Relaxed surfaces of Ag4GaTa3O12 (R-3)

Miller indices refer to the conventional cell with roughly a = 10.9 Å, c = 6.7 Å. A slab's termination, or an adsorbate's site, needn't be the most stable one. Unless it was free, the lattice is the bulk crystal's, which may come from another functional.

A (02-21) slab (12 Ag, 3 Ga, 36 O and 9 Ta atoms, net moment 3.9 μB), relaxed in r2SCAN with the first 20 atoms held:
60
Lattice="7.7404 0 0 -0.0259 7.7404 0 0 0 24.9799" pbc="T T F"
Ag 0 0 11.343
Ag 3.87 0 11.343
O 1.554 2.251 11.343
Ag -0.013 3.87 11.343
Ag 3.857 3.87 11.343
O 1.535 5.487 11.32
O 6.16 5.489 11.343
O 6.179 2.253 11.366
O 2.259 0.018 12.897
O 5.469 7.735 12.905
O 3.868 2.303 12.962
O 3.88 5.418 12.96
Ta 1.935 1.929 13.278
Ta 5.805 1.929 13.278
Ga 1.922 5.799 13.278
Ta 5.792 5.799 13.278
O 0.002 1.554 13.594
O 7.704 6.179 13.597
O 1.612 3.84 13.66
O 6.116 3.863 13.652
Ag 7.347 0.179 7.376
Ag 7.536 3.366 7.417
Ag 3.927 0.056 7.511
O 2.5 1.474 7.549
Ag 4.002 3.6 7.547
O 5.311 6.354 7.537
O 5.335 1.506 7.586
O 2.487 6.345 7.625
O 1.696 3.857 8.873
O 5.977 3.881 8.984
O 7.71 6.082 9.01
O 0.002 1.658 9.119
Ta 1.918 1.873 9.341
Ta 1.878 5.755 9.324
Ta 5.766 5.777 9.316
Ga 5.734 1.885 9.488
O 3.846 5.408 9.807
O 3.819 2.322 9.874
O 2.175 7.735 9.9
O 5.472 7.701 9.946
Ag 3.827 7.702 15.145
O 5.456 1.632 15.158
O 2.309 1.721 15.271
Ag 3.927 3.828 15.288
O 2.227 5.961 15.327
O 5.484 6.054 15.269
Ag -0.008 7.724 15.407
Ag 7.693 3.765 15.459
O 0.05 1.846 16.902
O 5.915 3.836 16.948
Ga 5.8 1.857 17.008
Ta 2.105 1.873 17.12
Ta 1.995 5.798 17.135
Ta 5.759 5.877 17.105
O 0.025 5.786 17.279
O 1.91 3.829 17.399
O 3.927 1.966 17.52
O 5.834 7.709 17.479
O 1.951 7.71 17.631
O 3.909 5.687 17.672

A (01-12) slab (16 Ag, 4 Ga, 48 O and 12 Ta atoms, net moment 6.9 μB), relaxed in r2SCAN with the first 31 atoms held:
80
Lattice="6.6959 0 0 0 10.9282 0 0 0 27.2353" pbc="T T F"
Ag 2.237 2.732 11.506
Ta 5.585 2.732 11.506
Ag 2.237 8.196 11.506
Ta 5.585 8.196 11.506
O 2.214 10.434 11.461
O 2.26 5.958 11.551
O 6.669 4.362 11.887
O 0.397 1.607 12.107
O 6.287 9.815 12.393
O 6.671 7.053 12.733
O 4.075 8.156 12.808
Ga 1.126 0 13.09
Ag 4.474 0 13.09
Ta 1.126 5.464 13.09
Ag 4.474 5.464 13.09
O 4.873 2.773 13.372
O 2.276 3.875 13.448
O 2.661 1.113 13.788
O 1.855 9.321 14.074
O 2.279 6.566 14.294
O 6.688 4.97 14.63
O 0.038 0.494 14.72
Ag 0.015 2.732 14.675
Ta 3.363 2.732 14.675
Ag 0.015 8.196 14.675
Ta 3.363 8.196 14.675
O 4.447 9.826 15.056
O 4.871 7.071 15.276
O 4.065 4.351 15.562
O 4.45 1.589 15.902
O 1.853 2.692 15.977
O 0.271 9.014 6.843
O 1.012 2.578 7.002
Ag 5.568 10.334 7.502
Ag 4.597 6.964 7.773
O 2.603 7.282 7.789
O 6.563 6.664 8.098
Ag 4.259 2.895 8.168
Ta 1.123 8.235 8.262
O 4.278 0.724 8.401
O 4.341 4.979 8.484
Ta 1.133 2.889 8.713
O 2.154 9.805 8.826
O 1.775 4.616 9.213
O 2.221 1.645 9.625
O 6.148 2.739 9.599
Ag 6.592 5.54 9.878
Ta 3.371 10.796 9.858
Ga 3.389 5.34 10.079
O 0.463 8.155 10.224
O 4.555 9.331 10.284
O 4.8 6.572 10.675
O 4.013 3.819 11
O 4.483 1.114 11.211
Ag 2.171 10.922 15.973
Ta 5.652 0.051 16.211
Ga 5.593 5.462 16.219
Ag 2.155 5.37 16.282
O 2.652 8.304 16.574
O 0.043 9.348 16.574
O 0.363 6.589 16.978
O 6.315 3.913 17.242
O 0.153 1.052 17.349
O 4.455 5.967 17.845
Ag 4.417 8.214 17.838
Ag 4.381 2.971 17.913
O 4.554 10.448 17.916
Ta 0.883 2.734 18.043
Ta 0.918 8.118 17.969
Ga 2.913 0.047 18.437
O 2.63 1.782 18.577
O 2.051 4.285 18.577
O 1.712 9.777 18.873
O 6.13 8.323 19.052
Ta 3.191 5.628 19.187
O 2.095 7.135 19.25
Ag 6.416 10.857 19.593
O 0.071 2.369 19.678
Ag 5.411 3.763 20.422
O 3.956 5.194 20.775

A (21-31) slab (16 Ag, 4 Ga, 48 O and 12 Ta atoms, net moment 5.8 μB), relaxed in r2SCAN with the first 29 atoms held:
80
Lattice="6.6959 0 0 -0.03 10.9649 0 0 0 27.2981" pbc="T T F"
Ag 0 0 11.573
Ta 3.348 0 11.573
Ag -0.015 5.482 11.573
Ta 3.333 5.482 11.573
O 6.257 8.267 11.84
O 2.184 9.384 11.912
O 1.825 6.564 12.25
O 2.621 3.884 12.539
O 2.198 1.102 12.773
O 4.471 10.471 13.129
Ta 1.111 2.735 13.153
Ag 4.459 2.735 13.153
O 4.417 5.965 13.176
Ga 1.096 8.218 13.153
Ag 4.444 8.218 13.153
O 0.024 4.369 13.532
O 6.297 1.586 13.766
O 0.367 9.871 14.056
O 0.008 7.051 14.393
O 2.631 8.168 14.465
Ag 2.222 5.47 14.732
Ta 5.57 5.47 14.732
Ag 2.207 10.953 14.732
Ta 5.555 10.953 14.732
O 1.813 2.773 14.999
O 4.436 3.889 15.071
O 4.077 1.069 15.408
O 4.843 9.355 15.697
O 4.42 6.572 15.932
O 6.164 10.758 7.023
O 2.414 6.559 7.466
Ag 2.823 8.744 7.539
O 2.401 10.874 7.503
Ag 4.603 5.721 7.698
O 6.645 4.766 7.78
Ag 4.466 0.837 7.916
O 4.875 7.99 8.21
Ta 0.728 0.054 8.335
Ta 1.211 5.753 8.603
O 6.374 1.647 8.906
O 3.835 2.614 8.907
O 0.259 9.575 9.422
O 0.209 6.884 9.677
O 2.23 4.749 9.936
Ta 5.427 8.324 9.92
Ag 2.163 2.687 9.986
O 2.099 0.708 10.114
Ga 5.399 2.709 10.143
O 4.398 9.927 10.323
O 4.103 6.962 10.631
O 4.882 4.363 10.89
O 0.478 2.777 11.228
O 4.592 1.549 11.38
Ag 0.186 8.437 16.133
O 0.001 0.513 16.308
Ag 0.042 2.725 16.251
Ga 3.335 2.694 16.281
O 0.032 4.914 16.281
Ta 3.358 8.167 16.26
O 2.226 9.832 16.665
O 1.852 7.042 16.948
O 2.616 4.286 17.228
O 2.302 1.6 17.544
O 4.944 2.738 17.525
Ta 1.413 0.034 18.022
Ta 1.336 5.481 18.031
Ag 4.43 5.252 18.138
O 4.079 8.292 18.13
Ga 5.812 7.983 18.417
O 0.131 9.415 18.54
O 6.279 6.299 18.686
Ag 4.63 10.772 18.986
O 0.586 3.865 19.141
O 6.659 0.96 19.189
Ta 5.843 2.646 19.166
O 2.514 10.485 19.401
O 2.3 6.099 19.459
Ag 2.283 8.268 19.69
Ag 2.66 3.186 19.788
O 4.655 2.836 20.508

A (3-1-21) slab (16 Ag, 4 Ga, 48 O and 12 Ta atoms, net moment 5.8 μB), relaxed in r2SCAN with the first 31 atoms held:
80
Lattice="6.6959 0 0 0.03 10.9649 0 0 0 27.9127" pbc="T T F"
O 6.329 8.27 11.597
O 2.225 9.372 11.648
O 1.853 6.591 11.977
O 2.661 3.906 12.254
O 2.214 1.089 12.488
O 4.528 10.483 12.848
Ga 1.126 2.747 12.871
Ag 4.474 2.747 12.871
O 4.45 5.977 12.895
Ta 1.141 8.23 12.871
Ag 4.489 8.23 12.871
O 0.038 4.406 13.255
O 6.287 1.588 13.489
O 0.429 9.868 13.766
O 0.057 7.087 14.095
O 2.649 8.19 14.146
Ag 2.237 0.012 14.451
Ta 5.585 0.012 14.451
Ag 2.252 5.495 14.451
Ta 5.6 5.495 14.451
O 1.855 2.799 14.755
O 4.447 3.902 14.806
O 4.075 1.121 15.135
O 4.913 9.401 15.412
O 4.466 6.583 15.646
Ag 0.015 2.76 16.03
Ta 3.363 2.76 16.03
O 0.054 5.012 16.006
Ag 0.03 8.242 16.03
Ga 3.378 8.242 16.03
O 6.671 0.507 16.053
O 1.681 5.797 6.795
O 1.641 10.932 6.763
Ag 3.227 4.37 7.136
Ag 3.052 1.438 7.164
O 4.163 2.839 8.242
O 6.65 3.827 8.354
Ta 0.818 5.472 8.364
Ta 0.879 10.852 8.413
O 6.192 1.119 8.668
O 6.286 6.727 8.948
O 0.278 9.156 8.883
Ag 2.186 8.11 9.5
Ta 5.538 2.752 9.636
O 2.124 0.325 9.722
O 2.127 5.218 9.698
Ag 2.261 2.758 9.761
Ga 5.536 8.216 9.892
O 4.517 9.811 10.114
O 4.016 7.102 10.319
O 4.742 4.36 10.486
O 4.422 1.586 10.838
O 0.284 2.689 10.957
Ta 3.432 10.873 11.24
Ta 3.37 5.527 11.286
Ag 6.656 5.453 11.253
Ag 0.035 0.145 11.425
O 2.336 9.919 16.415
O 1.998 7.141 16.847
O 2.743 4.456 16.883
O 4.95 2.787 17.171
O 2.269 1.71 17.253
Ag 4.564 5.539 17.597
Ta 1.291 0.125 17.747
Ta 1.297 5.489 17.746
O 0.226 9.385 18.021
O 6.342 6.541 18.349
O 0.644 3.823 18.603
O 6.481 0.992 18.827
Ga 5.764 2.802 18.889
Ag 4.452 0.15 19.25
O 2.44 10.683 19.169
O 2.287 5.809 19.3
Ta 6.216 8.211 19.269
O 4.827 4.477 19.404
O 4.502 8.865 19.521
Ag 2.941 3.75 19.604
O 4.202 2.094 19.792
Ag 2.542 8.18 20.044
O 0.52 8.218 20.754

A (4-3-11) slab (20 Ag, 5 Ga, 60 O and 15 Ta atoms, net moment 7.9 μB), relaxed in r2SCAN with the first 41 atoms held:
100
Lattice="7.7404 0 0 3.8183 12.2508 0 0 0 28.8379" pbc="T T F"
O 3.842 9.018 12.159
Ag 3.87 2.437 12.341
Ag 7.74 2.437 12.341
Ta 5.779 8.563 12.341
Ta 9.65 8.563 12.341
O 7.716 8.107 12.522
O 2.309 4.568 13.074
O 5.424 4.573 13.052
O 3.854 11.974 13.141
O 6.09 10.28 13.306
O 9.326 10.255 13.306
Ag 3.857 6.109 13.563
Ag 7.727 6.109 13.563
Ta 5.766 12.234 13.563
Ga 9.637 12.234 13.563
O 1.624 1.939 13.82
O 6.129 1.963 13.82
O 3.86 0.244 13.985
O 10.031 7.645 14.074
O 5.405 7.65 14.052
O 7.738 4.111 14.604
Ta 1.935 3.656 14.786
Ta 5.805 3.656 14.786
Ag 3.844 9.781 14.786
Ag 7.714 9.781 14.786
O 3.872 3.2 14.967
O 5.398 11.917 15.497
O 10.024 11.912 15.519
O 7.751 7.067 15.586
O 5.482 5.348 15.751
O 2.246 5.373 15.751
Ag 3.883 1.202 16.008
Ag 7.753 1.202 16.008
Ga 5.792 7.328 16.008
Ta 9.663 7.328 16.008
O 6.103 9.307 16.265
O 9.339 9.283 16.266
O 3.834 7.588 16.431
O 1.561 2.743 16.497
O 6.186 2.738 16.52
O 7.712 11.455 17.049
O 9.514 10.568 7.441
Ag 7.87 12.113 7.774
Ag 11.315 11.578 8.027
O 9.691 7.465 8.143
O 6.102 1.139 8.197
O 1.643 2.325 8.178
Ag 7.575 3.489 8.317
O 7.273 9.132 8.297
Ta 9.116 9.171 8.6
Ag 2.935 4.119 8.67
Ag 8.118 6.197 8.726
O 4.016 9.423 8.716
O 5.765 11.815 8.725
Ga 5.749 9.94 8.991
O 6.343 5.121 9.146
Ag 3.816 7.274 9.571
O 3.862 1.502 9.692
Ta 1.884 1.42 9.82
Ta 5.782 1.351 10.031
O 7.758 0.962 10.236
O 3.821 4.92 10.545
O 9.253 9.506 10.486
O 5.94 3.04 10.779
O 1.715 3.071 10.837
O 6.168 9.667 10.757
Ta 5.8 5.063 10.957
Ag 3.724 11.022 11.017
O 5.517 6.964 11.218
Ag 7.709 11.087 11.151
Ga 1.927 4.983 11.318
O 9.862 6.892 11.365
O 5.474 0.18 11.546
O 2.34 0.335 11.605
O 7.696 5.14 11.554
Ag 7.703 4.859 17.089
Ag 3.892 4.564 17.372
Ta 5.801 11.006 17.437
Ta 9.639 11.014 17.408
O 3.832 10.558 17.552
O 3.933 2.212 17.852
O 6.213 7.17 18.021
O 9.225 7.187 18.015
O 1.794 0.419 18.267
Ga 1.939 2.273 18.322
O 5.955 0.399 18.442
Ta 5.974 2.318 18.407
Ag 3.962 8.465 18.548
Ag 7.685 8.508 18.483
O 7.775 2.45 18.715
O 9.117 9.861 18.801
O 6.264 9.848 18.878
O 3.885 6.221 18.954
O 2.382 3.903 19.132
O 7.742 5.387 19.275
O 5.473 3.832 19.468
Ta 1.92 5.745 19.461
Ta 5.836 5.796 19.493
O 5.845 6.561 21.033
O 1.985 6.262 21.103

A (12-32) slab (20 Ag, 5 Ga, 60 O and 15 Ta atoms, net moment 5.9 μB), relaxed in r2SCAN with the first 40 atoms held:
100
Lattice="7.7404 0 0 3.8443 12.2263 0 0 0 27.0563" pbc="T T F"
O 3.906 8.077 11.362
Ag 3.896 2.426 11.544
Ag 7.766 2.426 11.544
Ta 5.818 8.539 11.544
Ga 9.688 8.539 11.544
O 7.73 9.001 11.725
O 1.587 0.281 12.235
O 6.212 0.29 12.256
O 3.894 5.123 12.35
O 6.142 6.82 12.511
O 9.378 6.801 12.526
Ta 1.961 4.868 12.769
Ta 5.831 4.868 12.769
Ag 3.883 10.981 12.769
Ag 7.753 10.981 12.769
O 2.285 2.934 13.012
O 5.52 2.915 13.027
O 7.768 4.612 13.187
O 5.45 9.445 13.281
O 10.076 9.454 13.302
O 3.932 0.735 13.812
Ga 1.974 1.196 13.994
Ta 5.844 1.196 13.994
Ag 3.896 7.31 13.994
Ag 7.766 7.31 13.994
O 7.756 1.658 14.175
O 2.342 5.174 14.706
O 5.457 5.165 14.685
O 7.764 10.007 14.8
O 5.508 11.685 14.976
O 10.012 11.704 14.961
Ag 3.909 3.638 15.219
Ag 7.779 3.638 15.219
Ta 5.831 9.752 15.219
Ta 9.701 9.752 15.219
O 6.155 7.818 15.462
O 9.391 7.799 15.477
O 3.898 9.496 15.637
O 5.476 2.103 15.732
O 2.361 2.112 15.752
O 9.091 9.077 7.386
O 7.598 6.869 7.499
O 2.791 2.913 7.635
O 5.99 9.084 7.612
O 3.777 7.467 7.721
Ag 6.964 1.131 7.759
Ag 4.052 1.287 7.831
Ta 9.573 7.37 8.022
Ag 7.607 10.319 7.951
Ta 5.849 7.176 8.059
O 1.913 5.396 8.223
O 7.644 3.224 8.444
O 5.386 5.25 8.403
O 9.1 11.773 8.376
O 6.279 11.744 8.493
Ag 3.977 9.754 8.739
Ta 1.705 3.613 8.903
Ga 6.002 3.733 9.254
O 7.691 0.194 9.844
O 5.369 2.061 9.843
O 6.183 7.537 9.843
O 9.396 7.68 9.807
O 2.119 1.934 10.041
Ag 3.793 5.973 10.131
Ta 9.617 12.028 10.302
Ta 5.718 12.201 10.284
Ag 7.881 6.072 10.475
O 5.503 10.255 10.631
O 9.963 10.253 10.568
O 1.761 4.454 10.768
O 7.73 12.038 10.822
O 6.323 4.477 10.917
O 7.826 5.58 16.096
Ag 3.794 0.24 16.27
Ga 5.924 6.048 16.387
Ag 0.101 0.203 16.49
Ta 2.029 6.091 16.521
O 3.873 6.688 16.776
O 2.49 4.337 17.141
O 5.385 4.322 17.074
O 6.322 10.219 17.132
O 7.78 2.632 17.165
O 9.299 9.998 17.2
Ta 1.988 2.609 17.827
Ta 5.795 2.655 17.825
Ag 7.721 8.304 17.923
O 6.178 0.635 18.174
O 3.902 2.255 18.215
Ag 4.224 8.297 18.198
O 6.357 6.476 18.304
O 9.102 6.462 18.315
Ga 9.1 11.377 18.335
O 1.65 0.612 18.383
Ta 5.976 11.069 18.752
Ag 7.724 5.035 18.882
Ag 4.246 5.355 18.921
O 1.384 3.555 19.303
O 6.356 3.593 19.361
O 4.688 10.03 19.477
O 7.729 11.024 19.481

A (0001) slab (20 Ag, 5 Ga, 60 O and 15 Ta atoms, net moment 7.9 μB), relaxed in r2SCAN with the first 36 atoms held:
100
Lattice="10.9282 0 0 5.4641 9.4641 0 0 0 26.2095" pbc="T T F"
O 12.03 2.472 11.585
O 7.053 7.274 11.585
O 13.701 9.183 11.585
O 6.577 1.942 11.934
O 3.857 2.798 11.934
O 5.958 4.725 11.934
Ag 0 0 11.984
Ag 5.464 0 11.984
Ag 2.732 4.732 11.984
Ag 8.196 4.732 11.984
O 10.434 4.739 12.034
O 12.535 6.667 12.034
O 9.815 7.522 12.034
O 2.692 0.281 12.383
O 9.339 2.19 12.383
O 4.362 6.993 12.383
Ga 5.464 3.155 13.105
Ta 10.928 3.155 13.105
Ta 8.196 7.887 13.105
Ta 13.66 7.887 13.105
O 12.518 4.119 13.826
O 8.237 6.028 13.826
O 12.03 8.781 13.826
Ag 2.732 1.577 14.226
Ag 8.196 1.577 14.226
O 11.422 1.57 14.176
Ag 5.464 6.309 14.226
Ag 10.928 6.309 14.226
O 6.577 8.251 14.176
O 14.785 9.107 14.176
O 4.97 1.584 14.276
O 7.071 3.512 14.276
O 4.351 4.368 14.276
O 9.826 3.838 14.625
O 13.62 6.591 14.625
O 9.339 8.5 14.625
Ag 9.257 7.906 6.982
Ag 14.829 7.461 7.242
O 10.72 9.342 7.162
Ag 9.305 1.764 7.294
O 7.955 6.378 7.278
O 15.756 9.383 7.293
O 13.954 5.525 7.355
O 8.542 3.648 7.531
Ta 8.073 5.084 8.575
Ta 13.544 4.772 8.943
Ta 11.153 9.415 8.926
Ga 16.378 9.457 8.988
O 7.202 1.033 9.209
O 2.874 2.919 9.278
O 6.302 5.324 9.325
Ag 10.595 3.326 9.438
O 11.85 5.143 9.583
Ag 8.32 7.989 9.605
O 1.668 0.43 9.673
O 9.298 5.944 9.748
O 11.39 7.784 9.697
O 5.139 7.827 9.754
O 9.885 1.245 9.898
Ag 5.526 3.147 9.906
O 4.36 0.753 10.027
O 8.162 3.462 10.249
O 3.748 5.506 10.227
Ta 2.661 1.647 10.845
Ta 5.522 6.344 10.842
Ta 8.198 1.559 10.871
Ga 10.898 6.314 10.889
Ta 5.448 0.03 15.276
Ta 8.23 4.598 15.319
Ga 10.892 0.038 15.369
Ta 2.814 4.755 15.448
O 6.986 1.043 16.022
O 6.554 5.553 15.995
O 2.794 2.877 16.162
O 9.276 6.038 16.348
O 11.61 7.849 16.278
Ag 13.677 7.816 16.367
O 12.085 5.114 16.468
O 4.811 7.891 16.517
Ag 8.197 7.873 16.484
O 1.54 0.26 16.619
O 9.968 1.258 16.678
O 8.154 3.42 16.883
O 3.867 5.407 16.862
O 4.495 0.552 16.979
Ag 10.967 3.217 16.998
Ta 2.868 1.41 17.311
Ta 8.198 1.496 17.395
Ta 5.636 6.291 17.436
Ga 10.874 6.258 17.404
O 13.635 8.983 17.93
O 7.116 7.211 18.148
O 10.16 4.773 18.512
Ag 8.072 4.943 18.763
O 10.89 7.384 18.845
O 5.742 5.051 18.852
O 2.84 2.001 19.014
Ag 11.784 9.176 19.016
O 7.448 1.646 19.064
Ag 4.362 3.49 19.094
